Relaxed structures: Na on CdZnTe2(110)

The contact is strained to fit the semiconductor's face, in one or more orientations, and the learned potential PET-MAD chose the terminations. DFT then relaxed each cell, with the semiconductor's middle held.

A periodic cell with two interfaces (Cd11Na20Te30Zn11), relaxed in r2SCAN:
72
Lattice="4.4678 6.3763 0 -4.4678 6.3763 0 -2.196 0.8086 39.722" pbc="T T T"
Zn -4.468 6.376 1.117
Zn 0 6.376 1.117
Te -2.234 7.841 1.117
Te 2.234 7.841 1.117
Cd -2.234 3.188 3.351
Te 0 4.912 3.351
Cd -2.234 9.565 3.351
Te 0 11.288 3.351
Zn -4.468 6.376 5.585
Zn 0 6.376 5.585
Te -2.234 7.841 5.585
Te 2.234 7.841 5.585
Te -0.012 4.829 7.693
Cd -2.186 9.537 7.843
Te 0.022 11.299 7.84
Cd -2.272 3.096 7.877
Zn -0.151 6.314 9.863
Zn -4.432 6.405 10.056
Te 2.191 7.793 10.206
Te -2.282 7.988 10.185
Cd -1.461 4.492 11.331
Na -0.023 8.514 12.137
Te 0.224 11.482 12.388
Na 1.454 4.693 12.853
Na -1.017 1.48 13.549
Na -2.205 6.694 14.052
Te 0.721 7.117 14.681
Na -0.227 9.976 15.092
Te -3.328 9.16 15.309
Na -1.075 4.18 16.915
Na 2.198 5.508 16.877
Na -1.06 7.966 17.359
Te 0.42 10.731 17.969
Te 0.339 5.824 19.202
Na -2.565 5.792 20.128
Na 0.548 8.68 20.333
Na -0.298 3.081 20.413
Na -1.644 11.271 20.714
Te -2.315 8.376 21.652
Na -0.28 6.197 22.412
Te -2.305 3.777 22.609
Na -3.537 6.383 23.727
Te 2.394 5.816 23.759
Na -0.582 9.561 23.936
Na 0.521 3.415 23.964
Na -2.232 1.97 25.204
Zn -2.18 7.699 26.109
Na -2.157 4.929 26.636
Na -2.185 11.45 26.773
Te 0.09 2.87 27.07
Te -0.021 9.244 27.081
Na -2.195 2.072 28.897
Te -2.204 5.875 29.63
Cd 0.01 4.145 29.662
Cd 0.057 10.514 29.677
Te -2.198 12.087 29.861
Zn -2.2 7.175 31.889
Te -4.437 8.685 31.864
Te 0.041 8.679 31.871
Zn 2.273 7.227 32.005
Cd 0.038 3.997 34.137
Te -2.196 5.72 34.137
Cd 0.038 10.373 34.137
Te -2.196 12.097 34.137
Zn -2.196 7.185 36.371
Zn 2.272 7.185 36.371
Te -4.43 8.65 36.371
Te 0.038 8.65 36.371
Cd 0.038 3.997 38.605
Te -2.196 5.72 38.605
Cd 0.038 10.373 38.605
Te -2.196 12.097 38.605
